Relaxed structures from a DFT study of W on Cu's site at the coherent twin boundary on (111) in Cu (Fm-3m)

They can include metastable forms and reference structures, such as a clean host or a free molecule. Learned potentials proposed many of the starting structures, and made any amorphous part.

A guest at one site (Cu191W), relaxed in r2SCAN:
192
Lattice="7.5852 -4.3793 0 0 8.7586 0 0 0 33.0426" pbc="T T T"
Cu 5.061 -2.922 2.066
Cu 1.284 -0.741 2.097
Cu 3.803 -0.736 2.07
Cu 6.321 -0.718 2.07
Cu 0 1.482 2.097
Cu 2.524 1.457 2.066
Cu 5.046 1.454 2.07
Cu 3.782 3.643 2.07
Cu 6.302 3.638 2.097
Cu 1.264 3.662 2.07
Cu 0 5.844 2.066
Cu 2.539 5.833 2.07
Cu 6.321 -3.649 4.145
Cu 2.541 -1.467 4.148
Cu 5.061 -1.462 4.134
Cu 1.264 0.73 4.145
Cu 3.789 0.727 4.134
Cu 6.32 0.735 4.134
Cu 0 2.934 4.148
Cu 2.524 2.918 4.134
Cu 5.044 2.912 4.148
Cu 1.265 5.114 4.134
Cu 3.797 5.106 4.134
Cu 0 7.299 4.145
Cu 3.799 -2.193 6.206
Cu 6.322 -2.189 6.197
Cu 0 0 6.206
Cu 2.529 -0.001 6.197
Cu 5.057 0 6.198
Cu 1.263 2.191 6.197
Cu 3.786 2.186 6.206
Cu 6.32 2.19 6.197
Cu 0 4.386 6.206
Cu 2.528 4.379 6.198
Cu 5.056 4.378 6.197
Cu 1.265 6.569 6.197
Cu 5.06 -2.921 8.269
Cu 1.265 -0.731 8.266
Cu 3.791 -0.729 8.266
Cu 6.321 -0.731 8.266
Cu 0 1.461 8.266
Cu 2.525 1.458 8.269
Cu 5.058 1.461 8.266
Cu 1.264 3.648 8.266
Cu 3.794 3.65 8.266
Cu 6.32 3.649 8.266
Cu 0 5.843 8.269
Cu 2.527 5.84 8.266
Cu 3.793 -2.19 10.332
Cu 6.323 -2.19 10.335
Cu 0 0 10.329
Cu 2.528 -0.001 10.335
Cu 5.057 0 10.33
Cu 1.263 2.19 10.335
Cu 3.792 2.189 10.332
Cu 6.32 2.191 10.335
Cu 0 4.38 10.332
Cu 2.528 4.379 10.33
Cu 5.058 4.378 10.335
Cu 1.265 6.57 10.335
Cu 6.322 -3.65 12.393
Cu 2.529 -1.46 12.396
Cu 5.058 -1.459 12.393
Cu 1.263 0.729 12.393
Cu 3.793 0.729 12.393
Cu 6.32 0.73 12.393
Cu 0 2.92 12.396
Cu 2.528 2.92 12.393
Cu 5.056 2.919 12.396
Cu 1.265 5.109 12.393
Cu 3.792 5.108 12.393
Cu 0 7.3 12.393
Cu 5.058 -2.92 14.453
Cu 1.265 -0.73 14.455
Cu 3.794 -0.73 14.455
Cu 6.32 -0.729 14.455
Cu 0 1.46 14.455
Cu 2.527 1.459 14.453
Cu 5.057 1.459 14.455
Cu 3.792 3.65 14.455
Cu 6.32 3.649 14.455
Cu 1.265 3.65 14.455
Cu 0 5.84 14.453
Cu 2.529 5.838 14.455
Cu 3.793 -2.19 16.516
Cu 6.321 -2.189 16.516
Cu 0 0 16.516
Cu 2.529 0 16.516
Cu 5.057 0 16.516
Cu 1.264 2.19 16.516
Cu 3.793 2.19 16.516
Cu 6.321 2.189 16.516
Cu 0 4.379 16.516
Cu 2.528 4.379 16.516
Cu 5.056 4.379 16.516
Cu 1.264 6.569 16.516
Cu 6.32 -3.649 18.577
Cu 2.527 -1.459 18.578
Cu 5.057 -1.459 18.577
Cu 1.265 0.73 18.577
Cu 3.794 0.73 18.577
Cu 6.32 0.729 18.577
Cu 0 2.918 18.578
Cu 2.529 2.921 18.577
Cu 5.058 2.92 18.578
Cu 1.265 5.108 18.577
Cu 3.792 5.109 18.577
Cu 0 7.298 18.577
Cu 5.056 -2.919 20.636
Cu 1.263 -0.729 20.639
Cu 3.793 -0.729 20.639
Cu 6.32 -0.73 20.639
Cu 0 1.459 20.639
Cu 2.529 1.46 20.636
Cu 5.058 1.459 20.639
Cu 1.265 3.649 20.639
Cu 6.322 3.65 20.639
Cu 3.792 3.65 20.639
Cu 0 5.838 20.636
Cu 2.528 5.838 20.639
Cu 3.792 -2.189 22.699
Cu 6.32 -2.191 22.697
Cu 0 0 22.702
Cu 2.528 0.001 22.697
Cu 5.057 0 22.702
Cu 1.265 2.188 22.697
Cu 3.793 2.19 22.699
Cu 6.323 2.19 22.697
Cu 0 4.379 22.699
Cu 2.528 4.379 22.702
Cu 5.058 4.381 22.697
Cu 1.263 6.569 22.697
Cu 6.32 -3.649 24.765
Cu 2.525 -1.458 24.763
Cu 5.058 -1.461 24.766
Cu 1.265 0.731 24.765
Cu 3.791 0.729 24.766
Cu 6.321 0.731 24.766
Cu 0 2.916 24.763
Cu 2.527 2.919 24.766
Cu 5.06 2.921 24.763
Cu 1.264 5.11 24.766
Cu 3.794 5.109 24.766
Cu 0 7.297 24.765
Cu 3.786 -2.186 26.825
Cu 6.32 -2.19 26.834
Cu 0 0 26.825
Cu 2.529 0.001 26.834
Cu 5.057 0 26.834
Cu 1.265 2.19 26.834
Cu 3.799 2.193 26.825
Cu 6.322 2.189 26.834
Cu 0 4.372 26.825
Cu 2.528 4.379 26.834
Cu 5.056 4.38 26.834
Cu 1.263 6.568 26.834
Cu 5.044 -2.912 28.884
Cu 1.264 -0.73 28.887
Cu 3.789 -0.727 28.898
Cu 6.32 -0.735 28.898
Cu 0 1.46 28.887
Cu 2.541 1.467 28.884
Cu 5.061 1.462 28.898
Cu 1.265 3.645 28.898
Cu 6.321 3.649 28.887
Cu 3.797 3.652 28.898
Cu 0 5.824 28.884
Cu 2.524 5.841 28.898
Cu 6.302 -3.638 30.935
Cu 1.284 0.741 30.935
Cu 0 7.276 30.935
Cu 2.524 -1.457 30.965
Cu 5.046 -1.454 30.961
Cu 3.803 0.736 30.961
Cu 6.321 0.718 30.961
Cu 0 2.915 30.965
Cu 2.539 2.925 30.961
Cu 5.061 2.922 30.965
Cu 1.264 5.097 30.961
Cu 3.782 5.116 30.961
Cu 3.793 -2.19 33.037
Cu 6.303 -2.158 33.037
W 0 0 33.037
Cu 2.564 0 33.037
Cu 5.057 0 33.037
Cu 1.282 2.221 33.037
Cu 3.793 2.19 33.037
Cu 6.303 2.158 33.037
Cu 0 4.379 33.037
Cu 2.528 4.379 33.037
Cu 5.021 4.379 33.037
Cu 1.282 6.538 33.037
